Relaxed structures from a DFT study of these cases:
- pentakis(dimethylamido)tantalum adsorbed on a full inhibitor layer of (dimethylamino)trimethylsilane (bound by SiMe3(NMe2) → SiC5H14N* + ½ H2; 1.9 per nm²) on bare Ru(0001)
- the reaction Ta(NMe2)5 → C10H29N5Ta* + H* (by C-H scission; Ta(NMe2)5 = pentakis(dimethylamido)tantalum) at a full inhibitor layer of (dimethylamino)trimethylsilane (bound by SiMe3(NMe2) → SiC5H14N* + ½ H2; 1.9 per nm²) on bare Ru(0001)
- the reaction Ta(NMe2)5 → Ta(NMe2)4* + NMe2* (Ta(NMe2)5 = pentakis(dimethylamido)tantalum) at a full inhibitor layer of (dimethylamino)trimethylsilane (bound by SiMe3(NMe2) → SiC5H14N* + ½ H2; 1.9 per nm²) on bare Ru(0001)
- the reaction [C5H14NSi]* + Ta(NMe2)5 → NMe2* + [C5H14NSi]Ta(NMe2)4* (Ta(NMe2)5 = pentakis(dimethylamido)tantalum) at a full inhibitor layer of (dimethylamino)trimethylsilane (bound by SiMe3(NMe2) → SiC5H14N* + ½ H2; 1.9 per nm²) on bare Ru(0001)
- pentakis(dimethylamido)tantalum adsorbed on a full inhibitor layer of (dimethylamino)trimethylsilane (bound by SiMe3(NMe2) → SiC5H14N* + ½ H2; 1.9 per nm²), less one molecule per cell, on bare Ru(0001)
- the reaction Ta(NMe2)5 → Ta(NMe2)4* + NMe2* (Ta(NMe2)5 = pentakis(dimethylamido)tantalum) at a full inhibitor layer of (dimethylamino)trimethylsilane (bound by SiMe3(NMe2) → SiC5H14N* + ½ H2; 1.9 per nm²), less one molecule per cell, on bare Ru(0001)
- the reaction Ta(NMe2)5 → C10H29N5Ta* + H* (by C-H scission; Ta(NMe2)5 = pentakis(dimethylamido)tantalum) at a full inhibitor layer of (dimethylamino)trimethylsilane (bound by SiMe3(NMe2) → SiC5H14N* + ½ H2; 1.9 per nm²), less one molecule per cell, on bare Ru(0001)
- the reaction [C5H14NSi]* + Ta(NMe2)5 → NMe2* + [C5H14NSi]Ta(NMe2)4* (Ta(NMe2)5 = pentakis(dimethylamido)tantalum) at a full inhibitor layer of (dimethylamino)trimethylsilane (bound by SiMe3(NMe2) → SiC5H14N* + ½ H2; 1.9 per nm²), less one molecule per cell, on bare Ru(0001)

They can include metastable forms and reference structures, such as a clean host or a free molecule. Learned potentials proposed many of the starting structures, and made any amorphous part.

A slab (C20H58N7Ru100Si2Ta), relaxed in r2SCAN+rVV10 with the first 50 atoms held:
188
Lattice="13.485 0 0 -6.7425 11.6784 0 0 0 27.5" pbc="T T F"
Ru 0 1.557 6
Ru 2.697 1.557 6
Ru 5.394 1.557 6
Ru 8.091 1.557 6
Ru 10.788 1.557 6
Ru -1.349 3.893 6
Ru 1.348 3.893 6
Ru 4.045 3.893 6
Ru 6.742 3.893 6
Ru 9.439 3.893 6
Ru -2.697 6.229 6
Ru 0 6.229 6
Ru 2.697 6.229 6
Ru 5.394 6.229 6
Ru 8.091 6.229 6
Ru -4.046 8.564 6
Ru -1.349 8.564 6
Ru 1.348 8.564 6
Ru 4.045 8.564 6
Ru 6.742 8.564 6
Ru -5.394 10.9 6
Ru -2.697 10.9 6
Ru 0 10.9 6
Ru 2.697 10.9 6
Ru 5.394 10.9 6
Ru 1.348 0.779 8.126
Ru 4.045 0.779 8.126
Ru 6.742 0.779 8.126
Ru 9.439 0.779 8.126
Ru 12.136 0.779 8.126
Ru 0 3.114 8.126
Ru 2.697 3.114 8.126
Ru 5.394 3.114 8.126
Ru 8.091 3.114 8.126
Ru 10.788 3.114 8.126
Ru -1.349 5.45 8.126
Ru 1.348 5.45 8.126
Ru 4.045 5.45 8.126
Ru 6.742 5.45 8.126
Ru 9.439 5.45 8.126
Ru -2.697 7.786 8.126
Ru 0 7.786 8.126
Ru 2.697 7.786 8.126
Ru 5.394 7.786 8.126
Ru 8.091 7.786 8.126
Ru -4.046 10.121 8.126
Ru -1.349 10.121 8.126
Ru 1.348 10.121 8.126
Ru 4.045 10.121 8.126
Ru 6.742 10.121 8.126
Ru 5.387 1.57 10.239
Ru 8.104 1.572 10.246
Ru -2.7 6.226 10.242
Ru 0.003 6.23 10.232
Ru 2.693 6.238 10.243
Ru 5.409 6.237 10.239
Ru 8.071 6.234 10.245
Ru -4.061 8.559 10.242
Ru -1.344 8.561 10.229
Ru 4.047 8.565 10.225
Ru 0.005 1.567 10.258
Ru 2.686 1.569 10.254
Ru 10.788 1.562 10.259
Ru -1.337 3.889 10.253
Ru 1.346 3.887 10.255
Ru 4.038 3.902 10.267
Ru 6.761 3.9 10.252
Ru 9.436 3.888 10.264
Ru 1.346 8.575 10.259
Ru 6.738 8.56 10.27
Ru -5.393 10.906 10.268
Ru -2.701 10.888 10.256
Ru 0.006 10.88 10.251
Ru 2.688 10.895 10.263
Ru 5.397 10.902 10.254
Ru 6.723 0.763 12.246
Ru 4.045 0.771 12.286
Ru 9.482 0.777 12.294
Ru 12.121 0.759 12.282
Ru 2.709 3.139 12.3
Ru 5.388 3.147 12.285
Ru 10.788 3.124 12.291
Ru 9.444 5.434 12.277
Ru -1.337 5.472 12.264
Ru 1.343 5.48 12.271
Ru 4.042 5.465 12.294
Ru 6.729 5.502 12.307
Ru -2.648 7.763 12.257
Ru -0.004 7.774 12.28
Ru 2.701 7.783 12.281
Ru -4.053 10.106 12.294
Ru 4.071 10.118 12.289
Ru 6.714 10.12 12.303
Ru -1.335 10.164 12.326
Ru 1.341 0.778 12.354
Ru -0.007 3.143 12.399
Ru 8.081 3.106 12.428
Ru 5.409 7.784 12.393
Ru 1.361 10.111 12.401
Ru 8.094 7.78 12.507
C -1.257 11.484 14.04
H 6.257 0.645 14.151
H 5.553 2.683 14.176
H -2.888 7.119 14.205
H -3.386 9.433 14.241
N 7.66 2.987 14.377
H 2.93 6.933 14.396
H 4.558 0.268 14.453
C 1.295 0.629 14.495
H 4.037 5.546 14.473
H 3.222 3.484 14.61
H 9.314 5.908 14.58
N 8.647 7.912 14.593
H 3.03 11.539 14.618
N -0.046 3.315 14.718
H 11.357 3.562 14.656
H -5.054 9.982 14.731
H 4.701 10.137 14.738
N 1.299 10.32 14.717
H 2.245 0.187 14.828
H 8.25 0.75 14.8
C 6.321 3.226 14.807
H 6.051 4.292 14.823
H 1.123 5.081 14.759
H -0.626 5.346 14.816
C -3.804 6.919 14.817
H -6.239 11.604 14.769
H 11.884 1.889 14.94
Ta 6.468 7.662 14.94
C -4.291 9.228 14.878
H -0.897 7.971 14.967
H 2.984 9.074 14.971
H 9.562 2.661 15.148
C 3.604 6.374 15.08
H 1.43 8.247 15.067
C 2.047 11.533 15.11
C -1.392 2.935 15.18
C 0.185 4.697 15.173
C 1.959 9.16 15.332
Si -0.408 10.412 15.308
Si 1.189 2.192 15.427
C 8.62 3.118 15.444
C 2.857 3.018 15.538
H 8.814 4.168 15.712
N 4.613 7.186 15.679
C 5.193 10.319 15.695
H 5.495 11.376 15.707
H 3.58 2.241 15.806
H 6.124 2.804 15.807
H 2.96 5.895 15.829
H -3.411 6.906 15.839
C -0.964 8.696 15.782
N 6.339 9.448 15.845
H -3.924 9.315 15.913
H -1.995 8.726 16.13
H 2.207 11.567 16.197
H -1.511 3.098 16.261
H 2.883 3.779 16.323
H 0.224 4.758 16.272
H 8.26 2.615 16.358
H 1.976 9.269 16.427
N 7.089 6.411 16.473
H 4.472 10.172 16.513
H 5.423 5.103 16.584
H -0.352 8.351 16.621
H 6.607 0.72 16.833
H -5.965 10.828 16.917
C -0.425 11.351 16.941
C 7.066 9.837 17.04
C 6.331 5.352 17.125
C 4.283 7.476 17.069
H 8.804 7.518 17.055
C 0.691 1.933 17.232
H 6.939 4.442 17.21
H 3.431 8.157 17.152
H 7.852 9.132 17.289
H -1.445 11.332 17.339
H -0.223 1.348 17.355
H 8.888 5.791 17.433
C 8.215 6.66 17.358
H 4.01 6.566 17.617
H 5.131 7.931 17.581
H 1.496 1.389 17.735
H 0.222 10.895 17.695
H 0.562 2.878 17.769
H 6.384 9.894 17.902
H 6.06 5.641 18.15
H 7.847 6.86 18.376

A slab (C20H58N7Ru100Si2Ta), relaxed in r2SCAN+rVV10 with the first 50 atoms held:
188
Lattice="13.485 0 0 -6.7425 11.6784 0 0 0 27.5" pbc="T T F"
Ru 0 1.557 6
Ru 2.697 1.557 6
Ru 5.394 1.557 6
Ru 8.091 1.557 6
Ru 10.788 1.557 6
Ru -1.349 3.893 6
Ru 1.348 3.893 6
Ru 4.045 3.893 6
Ru 6.742 3.893 6
Ru 9.439 3.893 6
Ru -2.697 6.229 6
Ru 0 6.229 6
Ru 2.697 6.229 6
Ru 5.394 6.229 6
Ru 8.091 6.229 6
Ru -4.046 8.564 6
Ru -1.349 8.564 6
Ru 1.348 8.564 6
Ru 4.045 8.564 6
Ru 6.742 8.564 6
Ru -5.394 10.9 6
Ru -2.697 10.9 6
Ru 0 10.9 6
Ru 2.697 10.9 6
Ru 5.394 10.9 6
Ru 1.348 0.779 8.126
Ru 4.045 0.779 8.126
Ru 6.742 0.779 8.126
Ru 9.439 0.779 8.126
Ru 12.136 0.779 8.126
Ru 0 3.114 8.126
Ru 2.697 3.114 8.126
Ru 5.394 3.114 8.126
Ru 8.091 3.114 8.126
Ru 10.788 3.114 8.126
Ru -1.349 5.45 8.126
Ru 1.348 5.45 8.126
Ru 4.045 5.45 8.126
Ru 6.742 5.45 8.126
Ru 9.439 5.45 8.126
Ru -2.697 7.786 8.126
Ru 0 7.786 8.126
Ru 2.697 7.786 8.126
Ru 5.394 7.786 8.126
Ru 8.091 7.786 8.126
Ru -4.046 10.121 8.126
Ru -1.349 10.121 8.126
Ru 1.348 10.121 8.126
Ru 4.045 10.121 8.126
Ru 6.742 10.121 8.126
Ru 2.697 1.566 10.236
Ru 5.391 1.568 10.24
Ru 8.103 1.568 10.249
Ru -2.703 6.225 10.235
Ru 0.002 6.229 10.233
Ru 2.692 6.241 10.246
Ru 5.411 6.236 10.249
Ru -4.065 8.561 10.233
Ru -1.343 8.562 10.23
Ru 4.049 8.565 10.235
Ru 0.012 1.568 10.257
Ru 10.785 1.561 10.259
Ru -1.34 3.883 10.251
Ru 1.349 3.883 10.254
Ru 4.035 3.893 10.259
Ru 6.757 3.904 10.25
Ru 9.434 3.888 10.256
Ru 8.071 6.238 10.251
Ru 1.344 8.569 10.257
Ru 6.744 8.551 10.279
Ru -5.385 10.905 10.266
Ru -2.696 10.886 10.259
Ru 0.002 10.878 10.253
Ru 2.69 10.896 10.258
Ru 5.391 10.898 10.253
Ru 1.307 0.779 12.347
Ru 4.021 0.772 12.285
Ru 6.729 0.755 12.252
Ru 9.465 0.775 12.29
Ru 12.158 0.768 12.317
Ru 2.702 3.11 12.287
Ru 5.374 3.136 12.286
Ru 10.774 3.128 12.285
Ru 9.442 5.425 12.273
Ru -1.34 5.466 12.258
Ru 1.34 5.483 12.273
Ru 4.03 5.461 12.299
Ru 6.743 5.505 12.324
Ru -2.664 7.76 12.257
Ru -0.006 7.766 12.283
Ru 2.709 7.788 12.277
Ru -4.044 10.119 12.301
Ru 4.059 10.1 12.283
Ru 6.736 10.1 12.292
Ru -1.329 10.163 12.333
Ru 8.071 3.104 12.424
Ru 0.002 3.171 12.396
Ru 5.411 7.765 12.383
Ru 1.372 10.096 12.393
Ru 8.081 7.785 12.587
C -1.189 11.431 14.079
C 0.151 0.491 14.155
H 6.299 0.617 14.168
H 12.502 0.706 14.22
H 5.564 2.714 14.229
H -2.754 7.319 14.168
H 4.338 5.278 14.29
H -3.399 9.572 14.307
N 7.687 2.908 14.373
H 4.622 0.191 14.493
H 9.541 6.017 14.584
N 8.73 7.966 14.637
H 6.958 11.161 14.587
H 3.165 11.328 14.622
N 0.011 3.334 14.722
H -1.848 4.331 14.715
N 1.374 10.196 14.707
H 8.435 0.606 14.836
H 3.137 2.401 14.773
H 1.781 4.461 14.797
H 0.292 5.421 14.822
H 2.928 6.286 14.816
C -3.645 7.051 14.802
H 2.974 8.812 14.828
H 4.727 9.867 14.755
H -5.074 10.038 14.821
C 6.373 3.182 14.861
H 6.165 4.259 14.923
C -4.28 9.311 14.948
H 11.544 2.582 14.954
H 9.633 2.658 15.04
Ta 6.606 7.434 14.987
H 1.369 8.102 14.976
C 3.876 5.831 15.138
H -0.919 7.958 15.068
C 2.191 11.356 15.125
C -1.371 3.476 15.211
C 0.768 4.504 15.192
C 1.977 8.965 15.248
Si 0.745 1.798 15.332
Si -0.314 10.38 15.338
C 8.691 3.072 15.393
C 2.58 1.985 15.62
H 8.854 4.131 15.653
N 4.79 6.792 15.684
H 2.99 0.986 15.809
H -3.194 7.076 15.799
C 5.118 9.971 15.772
H 6.197 2.733 15.854
H 3.637 5.037 15.868
C -0.928 8.703 15.867
N 6.324 9.186 15.918
H 5.32 11.033 15.947
H -3.909 9.385 15.981
H -1.944 8.796 16.248
H 2.357 11.361 16.211
H 8.402 2.548 16.32
H -1.404 3.629 16.297
H 0.805 4.548 16.293
H 2.059 9.027 16.344
H 2.766 2.594 16.51
H 4.347 9.661 16.488
N 7.349 6.307 16.558
H -0.307 8.347 16.694
H 6.839 0.696 16.824
H 5.75 4.93 16.779
C 4.331 7.11 17.03
H 3.336 7.569 17.006
H -6.061 10.6 17.022
C -0.251 11.348 16.954
H 12.521 1.278 17.149
C 0.078 1.599 17.092
H 9.035 7.495 17.073
C 7.012 9.589 17.128
C 6.657 5.243 17.279
H 9.253 5.759 17.345
H 7.308 4.366 17.385
C 8.525 6.585 17.368
H 7.825 8.918 17.381
H -1.265 11.396 17.364
H 5.02 7.785 17.534
H 0.681 0.88 17.649
H 0.162 2.552 17.627
H 4.234 6.205 17.645
H 0.379 10.868 17.708
H 6.318 9.613 17.982
H 6.403 5.571 18.297
H 8.225 6.709 18.419

A slab (C10H28N2Ru100Si2), relaxed in r2SCAN+rVV10 with the first 50 atoms held:
142
Lattice="13.485 0 0 -6.7425 11.6784 0 0 0 25" pbc="T T F"
Ru 0 1.557 6
Ru 2.697 1.557 6
Ru 5.394 1.557 6
Ru 8.091 1.557 6
Ru 10.788 1.557 6
Ru -1.349 3.893 6
Ru 1.348 3.893 6
Ru 4.045 3.893 6
Ru 6.742 3.893 6
Ru 9.439 3.893 6
Ru -2.697 6.229 6
Ru 0 6.229 6
Ru 2.697 6.229 6
Ru 5.394 6.229 6
Ru 8.091 6.229 6
Ru -4.046 8.564 6
Ru -1.349 8.564 6
Ru 1.348 8.564 6
Ru 4.045 8.564 6
Ru 6.742 8.564 6
Ru -5.394 10.9 6
Ru -2.697 10.9 6
Ru 0 10.9 6
Ru 2.697 10.9 6
Ru 5.394 10.9 6
Ru 1.348 0.779 8.126
Ru 4.045 0.779 8.126
Ru 6.742 0.779 8.126
Ru 9.439 0.779 8.126
Ru 12.136 0.779 8.126
Ru 0 3.114 8.126
Ru 2.697 3.114 8.126
Ru 5.394 3.114 8.126
Ru 8.091 3.114 8.126
Ru 10.788 3.114 8.126
Ru -1.349 5.45 8.126
Ru 1.348 5.45 8.126
Ru 4.045 5.45 8.126
Ru 6.742 5.45 8.126
Ru 9.439 5.45 8.126
Ru -2.697 7.786 8.126
Ru 0 7.786 8.126
Ru 2.697 7.786 8.126
Ru 5.394 7.786 8.126
Ru 8.091 7.786 8.126
Ru -4.046 10.121 8.126
Ru -1.349 10.121 8.126
Ru 1.348 10.121 8.126
Ru 4.045 10.121 8.126
Ru 6.742 10.121 8.126
Ru 2.694 1.565 10.24
Ru 5.394 1.568 10.245
Ru 8.095 1.56 10.244
Ru 6.741 3.894 10.247
Ru -0.003 6.226 10.249
Ru -1.346 8.559 10.227
Ru 4.046 8.567 10.249
Ru -2.699 10.888 10.249
Ru 0.008 10.888 10.248
Ru 5.386 10.891 10.247
Ru 0.005 1.568 10.253
Ru 10.775 1.562 10.252
Ru -1.34 3.887 10.26
Ru 1.347 3.888 10.262
Ru 4.046 3.894 10.256
Ru 9.438 3.897 10.261
Ru -2.699 6.226 10.253
Ru 2.696 6.228 10.257
Ru 5.393 6.23 10.251
Ru 8.092 6.23 10.25
Ru -4.049 8.565 10.25
Ru 1.341 8.571 10.26
Ru 6.741 8.558 10.26
Ru -5.386 10.907 10.257
Ru 2.688 10.895 10.257
Ru 1.301 0.761 12.336
Ru 4.041 0.769 12.3
Ru 6.722 0.799 12.297
Ru 9.441 0.803 12.295
Ru 12.123 0.751 12.296
Ru 2.721 3.12 12.294
Ru 8.1 3.127 12.303
Ru 10.753 3.122 12.299
Ru 5.384 3.154 12.301
Ru 4.047 5.449 12.305
Ru 6.742 5.442 12.305
Ru -1.36 5.479 12.293
Ru 1.354 5.471 12.293
Ru 9.44 5.457 12.305
Ru -2.703 7.786 12.3
Ru -0.018 7.761 12.29
Ru 2.71 7.766 12.294
Ru 5.388 7.778 12.306
Ru 8.097 7.783 12.303
Ru -4.044 10.079 12.3
Ru 4.041 10.092 12.288
Ru 6.759 10.112 12.323
Ru -1.355 10.168 12.33
Ru 0.016 3.142 12.406
Ru 1.373 10.094 12.412
C 0.037 0.215 14.028
C -1.183 11.525 14.019
H 12.387 0.45 14.151
H 6.339 0.698 14.165
H 4.645 0.304 14.458
H 6.847 10.866 14.462
N 0.032 3.097 14.722
N 1.303 10.097 14.729
H 11.443 2.622 14.838
H -1.666 4.353 14.82
H 8.595 0.473 14.863
H 3.059 1.981 14.947
H 1.931 4.031 14.939
H 0.548 5.135 14.902
H -1.067 7.935 14.87
H 1.252 7.98 14.924
H 3.202 11.004 14.854
H 2.868 8.696 14.963
C -1.341 3.38 15.205
C 2.187 11.175 15.229
Si 0.619 1.466 15.288
C 0.902 4.164 15.27
C 1.83 8.829 15.288
Si -0.427 10.344 15.26
H -2.367 8.891 15.537
C -1.285 8.723 15.595
C 2.436 1.493 15.7
H 2.765 0.45 15.767
H -1.38 3.405 16.301
H 2.212 11.191 16.325
H 0.869 4.173 16.37
H 1.808 8.846 16.388
H -1.045 8.367 16.601
H 2.61 1.964 16.671
H 6.73 0.577 16.843
H 12.168 0.926 16.8
C -0.24 1.07 16.911
C -0.402 11.238 16.913
H 0.18 0.136 17.294
H -1.433 11.306 17.274
H -0.075 1.835 17.674
H 0.17 10.701 17.674

A slab (C20H58N7Ru100Si2Ta), relaxed in r2SCAN+rVV10 with the first 50 atoms held:
188
Lattice="13.485 0 0 -6.7425 11.6784 0 0 0 27.5" pbc="T T F"
Ru 0 1.557 6
Ru 2.697 1.557 6
Ru 5.394 1.557 6
Ru 8.091 1.557 6
Ru 10.788 1.557 6
Ru -1.349 3.893 6
Ru 1.348 3.893 6
Ru 4.045 3.893 6
Ru 6.742 3.893 6
Ru 9.439 3.893 6
Ru -2.697 6.229 6
Ru 0 6.229 6
Ru 2.697 6.229 6
Ru 5.394 6.229 6
Ru 8.091 6.229 6
Ru -4.046 8.564 6
Ru -1.349 8.564 6
Ru 1.348 8.564 6
Ru 4.045 8.564 6
Ru 6.742 8.564 6
Ru -5.394 10.9 6
Ru -2.697 10.9 6
Ru 0 10.9 6
Ru 2.697 10.9 6
Ru 5.394 10.9 6
Ru 1.348 0.779 8.126
Ru 4.045 0.779 8.126
Ru 6.742 0.779 8.126
Ru 9.439 0.779 8.126
Ru 12.136 0.779 8.126
Ru 0 3.114 8.126
Ru 2.697 3.114 8.126
Ru 5.394 3.114 8.126
Ru 8.091 3.114 8.126
Ru 10.788 3.114 8.126
Ru -1.349 5.45 8.126
Ru 1.348 5.45 8.126
Ru 4.045 5.45 8.126
Ru 6.742 5.45 8.126
Ru 9.439 5.45 8.126
Ru -2.697 7.786 8.126
Ru 0 7.786 8.126
Ru 2.697 7.786 8.126
Ru 5.394 7.786 8.126
Ru 8.091 7.786 8.126
Ru -4.046 10.121 8.126
Ru -1.349 10.121 8.126
Ru 1.348 10.121 8.126
Ru 4.045 10.121 8.126
Ru 6.742 10.121 8.126
Ru 0.002 1.565 10.249
Ru 2.696 1.562 10.239
Ru 8.084 1.558 10.249
Ru 10.778 1.555 10.249
Ru 4.046 3.893 10.245
Ru 8.086 6.227 10.228
Ru -4.043 8.566 10.238
Ru -1.346 8.559 10.243
Ru 4.035 8.564 10.238
Ru -2.689 10.887 10.245
Ru 5.383 10.9 10.246
Ru 5.398 1.56 10.259
Ru -1.339 3.889 10.258
Ru 1.344 3.89 10.255
Ru 6.747 3.916 10.257
Ru 9.437 3.899 10.255
Ru -2.701 6.221 10.259
Ru -0.003 6.217 10.254
Ru 2.683 6.231 10.258
Ru 5.409 6.228 10.263
Ru 1.348 8.572 10.263
Ru 6.74 8.555 10.266
Ru -5.394 10.913 10.253
Ru 0.006 10.888 10.257
Ru 2.688 10.892 10.256
Ru 1.337 0.747 12.322
Ru 4.044 0.775 12.277
Ru 6.724 0.801 12.275
Ru 9.457 0.792 12.287
Ru 12.092 0.766 12.268
Ru 2.699 3.095 12.291
Ru 5.401 3.062 12.29
Ru 8.113 3.102 12.322
Ru 10.771 3.126 12.285
Ru 4.033 5.448 12.317
Ru -1.379 5.457 12.291
Ru 1.343 5.462 12.29
Ru 9.436 5.454 12.298
Ru -2.706 7.742 12.293
Ru -0.004 7.751 12.306
Ru 2.7 7.767 12.29
Ru 5.362 7.846 12.32
Ru 8.106 7.791 12.31
Ru -4.072 10.097 12.283
Ru -1.382 10.127 12.339
Ru 4.068 10.124 12.293
Ru 6.744 10.11 12.298
Ru 0 3.098 12.405
Ru 1.353 10.129 12.397
Ru 6.659 5.445 12.478
H 6.801 7.058 13.367
H 4.26 4.847 14.037
C 5.408 4.996 14.209
C 1.098 0.209 14.372
H 8.027 2.943 14.426
H 5.715 3.933 14.385
C -1.672 10.379 14.445
H 0.31 7.332 14.514
H 9.166 0.434 14.609
H 3.058 3.218 14.596
H 11.309 3.235 14.646
H 6.901 11.352 14.591
N -0.077 2.986 14.708
N 1.344 10.29 14.685
H -1.804 11.436 14.729
H 7.4 0.62 14.764
H 11.841 1.551 14.842
H -2.571 9.843 14.787
H -4.824 11.257 14.753
H 1.135 4.715 14.92
H -0.607 5.015 14.91
H -3.284 7.251 14.895
H 2.438 8.499 14.932
H 3.42 9.969 14.866
H 9.196 4.171 14.996
H 3.749 6.879 14.978
C 8.259 0.018 15.081
C -1.433 2.586 15.133
H 5.486 8.28 15.091
C 2.484 9.542 15.246
Si 1.124 1.773 15.348
C 8.51 3.403 15.345
C 0.171 4.332 15.265
N 5.461 5.732 15.437
C -0.12 7.812 15.413
H 8.765 8.148 15.379
H 6.728 9.481 15.403
Si -0.236 9.673 15.356
H 3.572 1.824 15.531
C 2.795 2.592 15.461
H -1.112 7.38 15.561
H 6.147 2.381 15.767
H 9.08 2.572 15.791
C 4.175 6.299 15.812
C -3.917 7.518 15.764
C 6.008 8.807 15.889
H -2.643 5.25 16.104
H 3.453 5.506 16.052
H 8.378 0.111 16.17
H 11.93 2.689 16.221
N 7.52 3.934 16.219
H 0.517 7.502 16.249
H 2.495 9.596 16.346
H 2.861 3.227 16.35
H 0.151 4.32 16.366
N 9.052 6.333 16.415
H 5.287 9.442 16.43
H -3.295 8.109 16.457
C 6.594 2.892 16.635
Ta 7.092 5.905 16.657
H 4.277 6.951 16.68
N 6.682 7.896 16.781
C 10.156 5.537 16.915
C 0.623 1.396 17.126
H -0.282 0.787 17.182
H 7.108 2.122 17.231
H 5.783 3.306 17.235
C -0.314 10.228 17.158
H -0.498 11.3 17.253
H 9.804 4.626 17.398
H 8.054 9.39 17.384
H 1.431 0.815 17.583
H -2.739 6.112 17.645
H -1.16 9.714 17.625
H 0.477 2.287 17.743
H 0.577 9.978 17.741
C 7.356 8.661 17.82
H 6.63 9.23 18.419
H 7.919 8.009 18.49
N 6.663 5.527 18.558
H 8.084 3.993 18.782
H 5.184 7.007 18.757
C 5.659 6.224 19.344
C 7.358 4.547 19.375
H 4.884 5.528 19.694
H 6.651 3.828 19.81
H 7.885 5.034 20.207
H 6.111 6.686 20.233
